Relaxed structures from a DFT study of the etch step (*O)SiF3 + CHF3(g) → *OCHF2 + SiF4(g) (CHF3 breaking the last Si-O back bond; once the site has reacted with 2 HF) on α-cristobalite SiO2(101) with 4.9 F per nm²

They can include metastable forms, forms that only their symmetry keeps from distorting, and reference structures, such as a clean host or a free molecule. Many lattices were held, and may come from another functional. Learned potentials proposed many of the starting structures, and made any amorphous part.

A slab (1 C, 13 F, 11 H, 56 O and 32 Si atoms), relaxed in r2SCAN+rVV10 with the first 40 atoms held:
113
Lattice="12.8567 0 0 -2.0524 12.6918 0 0 0 25" pbc="T T F"
H 7.08 2.814 6
H 3.353 5.987 6
H -0.375 9.16 6
H 8.755 12.333 6
H 1.73 0.184 6.474
H 10.859 3.357 6.474
H 7.132 6.53 6.474
H 3.405 9.703 6.474
O 5.86 1.102 7.332
O 2.133 4.275 7.332
O 11.262 7.448 7.332
O 7.535 10.621 7.332
Si 6.589 2.542 7.355
Si 2.862 5.715 7.355
Si -0.866 8.888 7.355
Si 8.264 12.061 7.355
Si 2.254 0.295 7.843
O 9.267 0.518 7.774
Si 11.383 3.467 7.843
O 5.539 3.691 7.774
Si 7.656 6.64 7.843
O 1.812 6.864 7.774
Si 3.929 9.813 7.843
O 10.941 10.037 7.774
O 0 2.816 7.898
O 9.129 5.989 7.898
O 5.402 9.162 7.898
O 1.675 12.335 7.898
Si 5.232 0.017 8.345
O 2.383 1.84 8.29
Si 1.505 3.19 8.345
O 11.512 5.013 8.29
Si 10.634 6.363 8.345
O 7.785 8.186 8.29
Si 6.907 9.536 8.345
O 4.058 11.358 8.29
O 7.806 2.577 8.414
O 4.078 5.75 8.414
O 0.351 8.923 8.414
O 9.481 12.096 8.414
Si 9.099 1.716 8.847
Si 5.377 4.891 8.849
Si 1.651 8.066 8.843
Si 10.78 11.238 8.845
O 10.407 2.669 8.87
O 6.683 5.845 8.867
O 2.956 9.018 8.868
O -0.775 12.196 8.867
O 5.264 0.649 9.831
O 1.546 3.843 9.823
O 10.665 7.002 9.83
O 6.927 10.18 9.827
O 8.881 1.12 10.338
O 5.185 4.297 10.337
O 1.449 7.473 10.33
O 10.591 10.639 10.331
O 5.812 8.272 11.234
Si 4.687 0.36 11.312
O 0.34 2.108 11.333
Si 1.032 3.566 11.325
O 9.393 5.296 11.329
Si 10.133 6.733 11.331
Si 6.374 9.794 11.291
O 1.905 11.603 11.275
O 11.069 0.625 11.743
O 3.571 1.472 11.7
O -0.039 4.695 11.748
O 5.182 10.828 11.666
Si 9.599 1.283 11.771
O 7.304 3.753 11.845
Si 5.812 4.373 11.829
O 3.568 6.963 11.836
Si 2.092 7.617 11.808
O 9.088 7.883 11.758
Si -1.652 10.784 11.822
O -0.192 10.097 11.904
H 6.735 0.227 12.208
O 9.727 2.836 12.189
O 2.232 9.169 12.238
O -1.468 12.337 12.233
Si 12.55 0.98 12.273
Si 8.799 4.15 12.289
O 5.915 5.902 12.339
Si 5.087 7.273 12.27
Si 1.322 10.496 12.284
O 5.833 0.48 12.442
O 2.264 3.635 12.364
O 11.367 6.772 12.371
O 7.574 9.924 12.369
H 4.841 10.754 12.566
Si 3.503 2.683 12.766
O 4.863 3.533 12.815
Si -0.194 5.915 12.797
O 1.124 6.837 12.831
Si 8.895 9.102 12.803
O 10.195 10.047 12.832
O 8.709 0.488 12.873
F 12.475 1.521 13.749
F 5.096 7.973 13.685
F 8.82 4.675 13.771
F 1.378 11.082 13.75
F 3.235 2.094 14.198
F -0.415 5.346 14.24
F 8.678 8.534 14.248
Si 6.82 12.5 14.321
F 5.723 11.382 14.444
F 8.239 11.852 14.477
H 4.645 0.091 15.05
F 8.683 0.857 15.456
F 5.851 1.635 15.484
C 5.144 0.569 15.894
F 3.942 12.405 16.487
F 4.258 0.974 16.808

A slab (1 C, 13 F, 11 H, 56 O and 32 Si atoms), relaxed in r2SCAN+rVV10 with the first 40 atoms held:
113
Lattice="12.8567 0 0 -2.0524 12.6918 0 0 0 25" pbc="T T F"
H 7.08 2.814 6
H 3.353 5.987 6
H -0.375 9.16 6
H 8.755 12.333 6
H 1.73 0.184 6.474
H 10.859 3.357 6.474
H 7.132 6.53 6.474
H 3.405 9.703 6.474
O 5.86 1.102 7.332
O 2.133 4.275 7.332
O 11.262 7.448 7.332
O 7.535 10.621 7.332
Si 6.589 2.542 7.355
Si 2.862 5.715 7.355
Si -0.866 8.888 7.355
Si 8.264 12.061 7.355
Si 2.254 0.295 7.843
O 9.267 0.518 7.774
Si 11.383 3.467 7.843
O 5.539 3.691 7.774
Si 7.656 6.64 7.843
O 1.812 6.864 7.774
Si 3.929 9.813 7.843
O 10.941 10.037 7.774
O 0 2.816 7.898
O 9.129 5.989 7.898
O 5.402 9.162 7.898
O 1.675 12.335 7.898
Si 5.232 0.017 8.345
O 2.383 1.84 8.29
Si 1.505 3.19 8.345
O 11.512 5.013 8.29
Si 10.634 6.363 8.345
O 7.785 8.186 8.29
Si 6.907 9.536 8.345
O 4.058 11.358 8.29
O 7.806 2.577 8.414
O 4.078 5.75 8.414
O 0.351 8.923 8.414
O 9.481 12.096 8.414
Si 9.104 1.719 8.843
Si 5.377 4.892 8.846
Si 1.65 8.066 8.844
Si 10.78 11.238 8.846
O 10.408 2.674 8.869
O 6.683 5.844 8.868
O 2.955 9.018 8.867
O -0.774 12.194 8.867
O 5.254 0.651 9.83
O 1.536 3.825 9.83
O 10.676 6.998 9.83
O 6.918 10.171 9.834
O 8.913 1.127 10.336
O 5.179 4.291 10.33
O 1.444 7.468 10.327
O 10.58 10.647 10.332
Si 4.666 0.378 11.312
O 0.251 2.109 11.317
Si 0.984 3.55 11.32
O 9.338 5.323 11.313
Si 10.116 6.741 11.318
O 5.781 8.3 11.254
Si 6.37 9.815 11.311
O 1.908 11.611 11.295
O 3.534 1.484 11.679
O -0.074 4.7 11.724
O 9.079 7.906 11.713
O 5.201 10.864 11.701
Si 9.565 1.328 11.793
Si 5.78 4.382 11.828
O 3.548 6.962 11.849
Si 2.073 7.617 11.81
Si -1.661 10.795 11.822
O 11.006 0.626 11.893
O 7.269 3.749 11.88
O -0.198 10.119 11.892
H 6.725 0.361 12.187
O 9.712 2.882 12.196
O 2.209 9.167 12.24
O -1.504 12.348 12.238
Si 12.52 0.993 12.316
Si 8.765 4.184 12.287
O 5.9 5.914 12.322
Si 5.066 7.286 12.28
Si 1.315 10.504 12.297
O 5.807 0.545 12.435
O 2.195 3.602 12.386
O 11.329 6.76 12.383
O 7.57 9.92 12.393
H 5.017 10.956 12.644
O 8.499 0.586 12.792
Si 3.462 2.677 12.766
O 4.807 3.56 12.807
Si -0.22 5.907 12.787
O 1.094 6.834 12.822
Si 8.896 9.099 12.786
O 10.197 10.039 12.833
F 5.081 7.948 13.71
F 12.558 1.562 13.781
F 8.786 4.709 13.771
F 1.352 11.071 13.766
C 8.355 0.73 14.142
F 3.245 2.086 14.203
F -0.428 5.324 14.228
F 8.705 8.465 14.215
H 7.603 1.477 14.414
F 5.911 12.216 14.633
F 9.539 1.043 14.714
F 8.569 11.085 15.122
F 6.505 9.679 15.691
Si 7.73 10.446 16.281
F 8.63 9.465 17.093
F 7.23 11.58 17.23

A slab (1 C, 13 F, 11 H, 56 O and 32 Si atoms), relaxed in r2SCAN+rVV10 with the first 40 atoms held:
113
Lattice="12.8567 0 0 -2.0524 12.6918 0 0 0 25" pbc="T T F"
H 7.08 2.814 6
H 3.353 5.987 6
H -0.375 9.16 6
H 8.755 12.333 6
H 1.73 0.184 6.474
H 10.859 3.357 6.474
H 7.132 6.53 6.474
H 3.405 9.703 6.474
O 5.86 1.102 7.332
O 2.133 4.275 7.332
O 11.262 7.448 7.332
O 7.535 10.621 7.332
Si 6.589 2.542 7.355
Si 2.862 5.715 7.355
Si -0.866 8.888 7.355
Si 8.264 12.061 7.355
Si 2.254 0.295 7.843
O 9.267 0.518 7.774
Si 11.383 3.467 7.843
O 5.539 3.691 7.774
Si 7.656 6.64 7.843
O 1.812 6.864 7.774
Si 3.929 9.813 7.843
O 10.941 10.037 7.774
O 0 2.816 7.898
O 9.129 5.989 7.898
O 5.402 9.162 7.898
O 1.675 12.335 7.898
Si 5.232 0.017 8.345
O 2.383 1.84 8.29
Si 1.505 3.19 8.345
O 11.512 5.013 8.29
Si 10.634 6.363 8.345
O 7.785 8.186 8.29
Si 6.907 9.536 8.345
O 4.058 11.358 8.29
O 7.806 2.577 8.414
O 4.078 5.75 8.414
O 0.351 8.923 8.414
O 9.481 12.096 8.414
Si 9.099 1.716 8.847
Si 5.377 4.891 8.847
Si 1.651 8.066 8.844
Si 10.779 11.238 8.845
O 10.407 2.669 8.869
O 6.683 5.845 8.866
O 2.956 9.019 8.867
O -0.775 12.194 8.867
O 5.266 0.65 9.83
O 1.55 3.839 9.825
O 10.67 7.004 9.829
O 6.922 10.183 9.827
O 8.886 1.117 10.338
O 5.185 4.294 10.334
O 1.453 7.472 10.331
O 10.579 10.64 10.329
O 5.819 8.274 11.234
Si 4.693 0.359 11.312
O 0.347 2.104 11.336
Si 1.038 3.562 11.329
O 9.401 5.298 11.33
Si 10.142 6.734 11.33
Si 6.382 9.795 11.295
O 1.917 11.6 11.277
O 11.076 0.622 11.745
O 3.579 1.469 11.707
O 5.193 10.825 11.693
Si 9.607 1.283 11.769
O 7.311 3.752 11.834
Si 5.82 4.372 11.821
O -0.032 4.69 11.754
O 3.575 6.965 11.832
Si 2.098 7.616 11.808
O 9.095 7.882 11.76
Si -1.649 10.778 11.813
O -0.189 10.088 11.864
H 6.735 0.188 12.209
O 9.737 2.838 12.181
O 2.234 9.169 12.238
O -1.461 12.33 12.228
Si 12.558 0.973 12.274
Si 8.806 4.149 12.283
O 5.923 5.902 12.33
Si 5.094 7.273 12.268
Si 1.317 10.491 12.273
O 5.845 0.488 12.437
O 2.27 3.628 12.37
O 11.378 6.773 12.368
O 7.586 9.924 12.369
H 4.854 10.729 12.593
Si 3.513 2.682 12.77
O 4.873 3.534 12.812
Si -0.186 5.913 12.799
O 1.134 6.832 12.831
Si 8.904 9.1 12.805
O 10.207 10.042 12.834
O 8.716 0.496 12.873
F 5.107 7.967 13.684
F 1.33 11.078 13.737
F 12.486 1.511 13.751
F 8.816 4.667 13.767
F 3.273 2.096 14.208
F -0.412 5.348 14.243
F 8.686 8.533 14.25
Si 6.816 12.546 14.339
F 5.686 11.468 14.496
F 8.215 11.861 14.507
H 4.729 0.117 14.825
F 8.716 0.947 15.438
C 2.871 12.578 15.872
F 3.154 11.275 16.027
F 5.976 0.594 16.317
F 3.866 0.18 16.633

A slab (1 C, 13 F, 11 H, 56 O and 32 Si atoms), relaxed in r2SCAN+rVV10 with the first 40 atoms held:
113
Lattice="12.8567 0 0 -2.0524 12.6918 0 0 0 25" pbc="T T F"
H 7.08 2.814 6
H 3.353 5.987 6
H -0.375 9.16 6
H 8.755 12.333 6
H 1.73 0.184 6.474
H 10.859 3.357 6.474
H 7.132 6.53 6.474
H 3.405 9.703 6.474
O 5.86 1.102 7.332
O 2.133 4.275 7.332
O 11.262 7.448 7.332
O 7.535 10.621 7.332
Si 6.589 2.542 7.355
Si 2.862 5.715 7.355
Si -0.866 8.888 7.355
Si 8.264 12.061 7.355
Si 2.254 0.295 7.843
O 9.267 0.518 7.774
Si 11.383 3.467 7.843
O 5.539 3.691 7.774
Si 7.656 6.64 7.843
O 1.812 6.864 7.774
Si 3.929 9.813 7.843
O 10.941 10.037 7.774
O 0 2.816 7.898
O 9.129 5.989 7.898
O 5.402 9.162 7.898
O 1.675 12.335 7.898
Si 5.232 0.017 8.345
O 2.383 1.84 8.29
Si 1.505 3.19 8.345
O 11.512 5.013 8.29
Si 10.634 6.363 8.345
O 7.785 8.186 8.29
Si 6.907 9.536 8.345
O 4.058 11.358 8.29
O 7.806 2.577 8.414
O 4.078 5.75 8.414
O 0.351 8.923 8.414
O 9.481 12.096 8.414
Si 9.099 1.716 8.847
Si 5.378 4.892 8.849
Si 1.65 8.066 8.844
Si 10.78 11.238 8.845
O 10.408 2.668 8.87
O 6.683 5.846 8.866
O 2.956 9.018 8.867
O -0.775 12.195 8.867
O 5.26 0.647 9.832
O 1.543 3.839 9.825
O 10.668 7.013 9.826
O 6.931 10.171 9.829
O 8.881 1.125 10.341
O 5.193 4.301 10.34
O 1.446 7.474 10.33
O 10.583 10.642 10.33
Si 4.672 0.372 11.312
O 0.291 2.114 11.314
Si 1 3.565 11.318
O 9.36 5.309 11.284
Si 10.111 6.741 11.315
O 5.782 8.288 11.254
Si 6.357 9.806 11.29
O 1.906 11.608 11.298
O 5.172 10.859 11.625
O 3.543 1.479 11.676
O -0.065 4.703 11.729
O 9.07 7.9 11.737
O 11.038 0.623 11.797
Si 9.577 1.3 11.784
Si 5.799 4.383 11.841
Si 2.071 7.62 11.814
Si -1.666 10.793 11.822
O 7.291 3.769 11.887
O 3.546 6.965 11.856
O -0.205 10.108 11.904
H 6.727 0.312 12.189
O 9.715 2.856 12.187
O 2.212 9.172 12.245
O -1.486 12.347 12.229
Si 12.532 0.989 12.28
Si 8.796 4.179 12.283
Si 5.064 7.283 12.289
Si 1.307 10.502 12.3
O 5.819 0.527 12.439
O 2.216 3.618 12.378
O 5.893 5.913 12.35
O 11.33 6.765 12.374
O 7.552 9.937 12.378
H 4.792 10.793 12.51
Si 3.472 2.68 12.753
O 4.826 3.539 12.802
Si -0.224 5.914 12.788
O 1.09 6.843 12.827
Si 8.877 9.109 12.793
O 10.174 10.06 12.831
O 8.655 0.525 12.876
F 8.886 4.749 13.744
F 5.075 7.978 13.705
F 12.499 1.544 13.753
F 1.35 11.077 13.767
F 3.246 2.074 14.186
F -0.438 5.33 14.227
F 8.666 8.528 14.234
Si 6.689 12.523 14.321
F 5.639 11.355 14.38
F 8.12 11.949 14.588
F 6.893 3.318 14.973
F 8.381 0.85 15.447
H 5.472 1.96 15.391
C 5.906 2.884 15.779
F 4.981 3.851 15.85
F 6.416 2.7 17

A slab (1 C, 13 F, 11 H, 56 O and 32 Si atoms), relaxed in r2SCAN+rVV10 with the first 40 atoms held:
113
Lattice="12.8567 0 0 -2.0524 12.6918 0 0 0 25" pbc="T T F"
H 7.08 2.814 6
H 3.353 5.987 6
H -0.375 9.16 6
H 8.755 12.333 6
H 1.73 0.184 6.474
H 10.859 3.357 6.474
H 7.132 6.53 6.474
H 3.405 9.703 6.474
O 5.86 1.102 7.332
O 2.133 4.275 7.332
O 11.262 7.448 7.332
O 7.535 10.621 7.332
Si 6.589 2.542 7.355
Si 2.862 5.715 7.355
Si -0.866 8.888 7.355
Si 8.264 12.061 7.355
Si 2.254 0.295 7.843
O 9.267 0.518 7.774
Si 11.383 3.467 7.843
O 5.539 3.691 7.774
Si 7.656 6.64 7.843
O 1.812 6.864 7.774
Si 3.929 9.813 7.843
O 10.941 10.037 7.774
O 0 2.816 7.898
O 9.129 5.989 7.898
O 5.402 9.162 7.898
O 1.675 12.335 7.898
Si 5.232 0.017 8.345
O 2.383 1.84 8.29
Si 1.505 3.19 8.345
O 11.512 5.013 8.29
Si 10.634 6.363 8.345
O 7.785 8.186 8.29
Si 6.907 9.536 8.345
O 4.058 11.358 8.29
O 7.806 2.577 8.414
O 4.078 5.75 8.414
O 0.351 8.923 8.414
O 9.481 12.096 8.414
Si 9.101 1.717 8.844
Si 5.377 4.893 8.843
Si 1.65 8.064 8.844
Si 10.78 11.238 8.846
O 10.408 2.671 8.87
O 6.684 5.843 8.867
O 2.953 9.019 8.866
O -0.776 12.197 8.865
O 5.264 0.641 9.843
O 1.536 3.844 9.823
O 10.662 7.003 9.83
O 6.949 10.16 9.831
O 8.887 1.124 10.335
O 5.169 4.285 10.322
O 1.441 7.459 10.324
O 10.597 10.642 10.334
O 1.743 11.635 11.196
Si 4.568 0.365 11.27
O 0.256 2.156 11.328
Si 0.979 3.6 11.315
O 9.339 5.341 11.336
Si 10.094 6.771 11.322
O 5.704 8.351 11.263
Si 6.312 9.854 11.291
O 3.503 1.547 11.595
O 5.086 10.832 11.634
O -0.075 4.754 11.709
O 9.062 7.949 11.706
O 11.016 0.644 11.82
Si 9.553 1.315 11.788
Si 5.786 4.406 11.812
Si 2.055 7.636 11.811
Si -1.699 10.817 11.841
O 7.271 3.776 11.858
O 3.521 6.975 11.888
H 5.205 11.764 11.855
O -0.257 10.107 12.003
O 9.687 2.872 12.203
O 2.184 9.201 12.187
O -1.5 12.379 12.214
Si 12.511 1.017 12.288
Si 8.76 4.191 12.299
O 5.892 5.944 12.273
Si 5.043 7.308 12.297
Si 1.276 10.519 12.261
O 5.712 0.388 12.427
O 2.194 3.657 12.38
O 11.308 6.803 12.386
O 7.509 9.966 12.379
Si 3.458 2.717 12.713
O 4.824 3.556 12.786
Si -0.241 5.95 12.786
O 1.063 6.888 12.836
Si 8.832 9.14 12.777
O 10.109 10.121 12.841
O 8.616 0.533 12.858
H 3.448 12.626 13.253
F 5.096 7.929 13.742
F 1.461 11.165 13.694
F 12.501 1.556 13.767
F 8.79 4.716 13.781
F 3.261 2.073 14.138
F -0.453 5.34 14.215
F 8.638 8.523 14.206
Si 8.107 0.712 14.365
F 7.409 2.102 14.56
F 5.014 12.277 14.699
F 3.648 5.363 14.769
F 5.784 5.304 15.182
F 9.296 0.605 15.373
C 4.581 4.95 15.654
H 4.521 3.867 15.788
F 4.373 5.591 16.805

A slab (1 C, 13 F, 11 H, 56 O and 32 Si atoms), relaxed in r2SCAN+rVV10 with the first 40 atoms held:
113
Lattice="12.8567 0 0 -2.0524 12.6918 0 0 0 25" pbc="T T F"
H 7.08 2.814 6
H 3.353 5.987 6
H -0.375 9.16 6
H 8.755 12.333 6
H 1.73 0.184 6.474
H 10.859 3.357 6.474
H 7.132 6.53 6.474
H 3.405 9.703 6.474
O 5.86 1.102 7.332
O 2.133 4.275 7.332
O 11.262 7.448 7.332
O 7.535 10.621 7.332
Si 6.589 2.542 7.355
Si 2.862 5.715 7.355
Si -0.866 8.888 7.355
Si 8.264 12.061 7.355
Si 2.254 0.295 7.843
O 9.267 0.518 7.774
Si 11.383 3.467 7.843
O 5.539 3.691 7.774
Si 7.656 6.64 7.843
O 1.812 6.864 7.774
Si 3.929 9.813 7.843
O 10.941 10.037 7.774
O 0 2.816 7.898
O 9.129 5.989 7.898
O 5.402 9.162 7.898
O 1.675 12.335 7.898
Si 5.232 0.017 8.345
O 2.383 1.84 8.29
Si 1.505 3.19 8.345
O 11.512 5.013 8.29
Si 10.634 6.363 8.345
O 7.785 8.186 8.29
Si 6.907 9.536 8.345
O 4.058 11.358 8.29
O 7.806 2.577 8.414
O 4.078 5.75 8.414
O 0.351 8.923 8.414
O 9.481 12.096 8.414
Si 9.099 1.715 8.848
Si 5.377 4.89 8.849
Si 1.651 8.066 8.844
Si 10.78 11.238 8.845
O 10.407 2.669 8.87
O 6.682 5.845 8.867
O 2.956 9.019 8.867
O -0.775 12.196 8.867
O 5.256 0.66 9.823
O 1.552 3.842 9.823
O 10.67 7.003 9.83
O 6.926 10.182 9.827
O 8.885 1.118 10.34
O 5.185 4.294 10.337
O 1.454 7.475 10.332
O 10.59 10.64 10.332
O 5.832 8.271 11.239
Si 4.709 0.36 11.314
O 0.361 2.099 11.335
Si 1.047 3.559 11.328
O 9.413 5.289 11.33
Si 10.148 6.728 11.332
Si 6.391 9.794 11.296
O 1.938 11.596 11.277
O 11.083 0.626 11.733
O 3.588 1.455 11.732
O 5.2 10.821 11.692
Si 9.61 1.278 11.771
O 7.316 3.753 11.831
Si 5.824 4.37 11.824
O -0.026 4.683 11.759
O 3.581 6.966 11.825
Si 2.104 7.616 11.808
O 9.099 7.871 11.766
Si -1.638 10.778 11.816
O -0.173 10.1 11.876
H 6.763 0.181 12.172
O 9.737 2.831 12.191
O 2.241 9.166 12.247
O -1.461 12.329 12.239
Si 12.561 0.974 12.271
Si 8.809 4.145 12.285
O 5.925 5.899 12.333
Si 5.099 7.271 12.268
Si 1.336 10.496 12.28
O 5.882 0.498 12.406
O 2.283 3.629 12.363
O 11.386 6.769 12.366
O 7.601 9.925 12.364
H 4.876 10.744 12.599
Si 3.521 2.681 12.778
O 4.881 3.531 12.819
Si -0.179 5.91 12.799
O 1.142 6.827 12.831
Si 8.914 9.096 12.805
O 10.222 10.029 12.833
O 8.733 0.481 12.879
F 12.483 1.518 13.747
F 5.106 7.964 13.686
F 1.363 11.087 13.744
F 8.817 4.67 13.768
F 3.251 2.12 14.223
F -0.404 5.348 14.245
F 8.69 8.537 14.252
Si 6.849 12.501 14.329
F 5.771 11.37 14.466
F 8.277 11.869 14.481
F 5.826 0.978 15.354
H 3.991 0.187 15.539
F 8.715 0.862 15.462
C 4.954 0.225 16.048
F 3.423 11.688 16.173
F 4.831 0.756 17.27

A slab (1 C, 9 F, 11 H, 56 O and 31 Si atoms), relaxed in r2SCAN+rVV10 with the first 40 atoms held:
108
Lattice="12.8567 0 0 -2.0524 12.6918 0 0 0 25" pbc="T T F"
H 7.08 2.814 6
H 3.353 5.987 6
H -0.375 9.16 6
H 8.755 12.333 6
H 1.73 0.184 6.474
H 10.859 3.357 6.474
H 7.132 6.53 6.474
H 3.405 9.703 6.474
O 5.86 1.102 7.332
O 2.133 4.275 7.332
O 11.262 7.448 7.332
O 7.535 10.621 7.332
Si 6.589 2.542 7.355
Si 2.862 5.715 7.355
Si -0.866 8.888 7.355
Si 8.264 12.061 7.355
Si 2.254 0.295 7.843
O 9.267 0.518 7.774
Si 11.383 3.467 7.843
O 5.539 3.691 7.774
Si 7.656 6.64 7.843
O 1.812 6.864 7.774
Si 3.929 9.813 7.843
O 10.941 10.037 7.774
O 0 2.816 7.898
O 9.129 5.989 7.898
O 5.402 9.162 7.898
O 1.675 12.335 7.898
Si 5.232 0.017 8.345
O 2.383 1.84 8.29
Si 1.505 3.19 8.345
O 11.512 5.013 8.29
Si 10.634 6.363 8.345
O 7.785 8.186 8.29
Si 6.907 9.536 8.345
O 4.058 11.358 8.29
O 7.806 2.577 8.414
O 4.078 5.75 8.414
O 0.351 8.923 8.414
O 9.481 12.096 8.414
Si 9.102 1.72 8.84
Si 5.377 4.892 8.847
Si 1.651 8.066 8.844
Si 10.78 11.238 8.844
O 10.409 2.672 8.869
O 6.683 5.844 8.866
O 2.956 9.017 8.867
O -0.775 12.195 8.867
O 5.266 0.647 9.833
O 1.535 3.833 9.827
O 10.664 6.995 9.833
O 6.928 10.17 9.83
O 8.907 1.129 10.334
O 5.178 4.295 10.332
O 1.448 7.473 10.33
O 10.581 10.645 10.331
Si 4.662 0.394 11.313
O 0.222 2.149 11.322
Si 0.978 3.581 11.318
O 9.327 5.343 11.348
Si 10.107 6.759 11.328
O 5.788 8.311 11.272
Si 6.351 9.835 11.3
O 1.88 11.637 11.302
O 3.527 1.515 11.637
O 5.168 10.881 11.628
O -0.069 4.743 11.709
O 9.083 7.944 11.718
Si 9.564 1.324 11.786
Si 5.776 4.388 11.833
Si 2.073 7.638 11.813
Si -1.666 10.815 11.819
O 11.007 0.622 11.916
O 7.264 3.755 11.88
O 3.548 6.984 11.863
O -0.213 10.124 11.915
O 9.705 2.879 12.182
O 2.207 9.192 12.229
O -1.487 12.376 12.204
H 6.708 0.49 12.338
Si 12.527 1.01 12.308
Si 8.758 4.182 12.304
O 5.899 5.921 12.323
Si 5.069 7.295 12.292
Si 1.304 10.522 12.304
O 2.185 3.618 12.385
O 11.326 6.792 12.385
O 7.552 9.97 12.386
O 5.754 0.552 12.48
H 4.934 11.016 12.554
Si 3.455 2.685 12.749
O 8.533 0.553 12.803
O 4.794 3.574 12.808
Si -0.222 5.939 12.785
O 1.09 6.867 12.832
Si 8.877 9.139 12.783
O 10.16 10.111 12.841
F 5.092 7.95 13.727
F 12.556 1.543 13.788
F 8.789 4.692 13.79
F 1.344 11.077 13.776
C 8.82 0.047 14.042
H 7.739 12.238 14.093
F 3.22 2.068 14.172
F -0.432 5.338 14.218
F 8.677 8.543 14.222
F 5.792 11.845 14.344
F 8.767 1.028 14.964

A slab (1 C, 9 F, 11 H, 56 O and 31 Si atoms), relaxed in r2SCAN+rVV10 with the first 40 atoms held:
108
Lattice="12.8567 0 0 -2.0524 12.6918 0 0 0 25" pbc="T T F"
H 7.08 2.814 6
H 3.353 5.987 6
H -0.375 9.16 6
H 8.755 12.333 6
H 1.73 0.184 6.474
H 10.859 3.357 6.474
H 7.132 6.53 6.474
H 3.405 9.703 6.474
O 5.86 1.102 7.332
O 2.133 4.275 7.332
O 11.262 7.448 7.332
O 7.535 10.621 7.332
Si 6.589 2.542 7.355
Si 2.862 5.715 7.355
Si -0.866 8.888 7.355
Si 8.264 12.061 7.355
Si 2.254 0.295 7.843
O 9.267 0.518 7.774
Si 11.383 3.467 7.843
O 5.539 3.691 7.774
Si 7.656 6.64 7.843
O 1.812 6.864 7.774
Si 3.929 9.813 7.843
O 10.941 10.037 7.774
O 0 2.816 7.898
O 9.129 5.989 7.898
O 5.402 9.162 7.898
O 1.675 12.335 7.898
Si 5.232 0.017 8.345
O 2.383 1.84 8.29
Si 1.505 3.19 8.345
O 11.512 5.013 8.29
Si 10.634 6.363 8.345
O 7.785 8.186 8.29
Si 6.907 9.536 8.345
O 4.058 11.358 8.29
O 7.806 2.577 8.414
O 4.078 5.75 8.414
O 0.351 8.923 8.414
O 9.481 12.096 8.414
Si 9.103 1.718 8.841
Si 5.377 4.893 8.846
Si 1.651 8.066 8.846
Si 10.78 11.238 8.845
O 10.408 2.672 8.869
O 6.685 5.841 8.867
O 2.955 9.019 8.866
O -0.775 12.195 8.867
O 5.249 0.648 9.834
O 1.539 3.845 9.821
O 10.66 6.998 9.832
O 6.94 10.165 9.83
O 8.905 1.122 10.334
O 5.18 4.293 10.333
O 1.453 7.47 10.331
O 10.583 10.648 10.333
Si 4.642 0.372 11.306
O 0.255 2.156 11.325
Si 0.985 3.598 11.312
Si 10.093 6.786 11.326
O 5.801 8.306 11.265
Si 6.321 9.847 11.295
O 1.846 11.634 11.309
O 9.293 5.38 11.357
O 3.561 1.537 11.641
O 5.043 10.741 11.632
O -0.076 4.745 11.704
O 9.085 7.986 11.704
Si 9.579 1.337 11.777
Si 5.784 4.397 11.829
Si 2.072 7.637 11.819
Si -1.673 10.823 11.824
O 11.025 0.642 11.893
O 7.267 3.743 11.888
O 3.551 6.992 11.873
O -0.23 10.115 11.934
O 9.724 2.903 12.134
H 4.994 11.599 12.074
O 2.186 9.187 12.242
O -1.473 12.385 12.198
Si 12.542 1.019 12.303
Si 8.765 4.19 12.297
O 5.898 5.924 12.321
Si 5.074 7.308 12.295
Si 1.288 10.513 12.322
O 5.799 0.33 12.438
O 2.206 3.652 12.369
O 11.316 6.799 12.381
O 7.531 10.014 12.371
H 6.418 1.052 12.59
Si 3.456 2.708 12.748
O 8.562 0.582 12.82
O 4.827 3.55 12.811
Si -0.234 5.942 12.78
O 1.087 6.857 12.83
Si 8.851 9.177 12.77
O 10.135 10.148 12.846
F 5.112 7.936 13.738
F 12.568 1.552 13.783
F 8.798 4.67 13.793
F 1.325 11.086 13.786
C 8.901 0.202 14.1
H 7.689 12.193 14.128
F 3.212 2.09 14.168
F -0.452 5.335 14.209
F 8.641 8.566 14.2
F 5.764 12.325 14.647
F 9.211 1.302 14.83
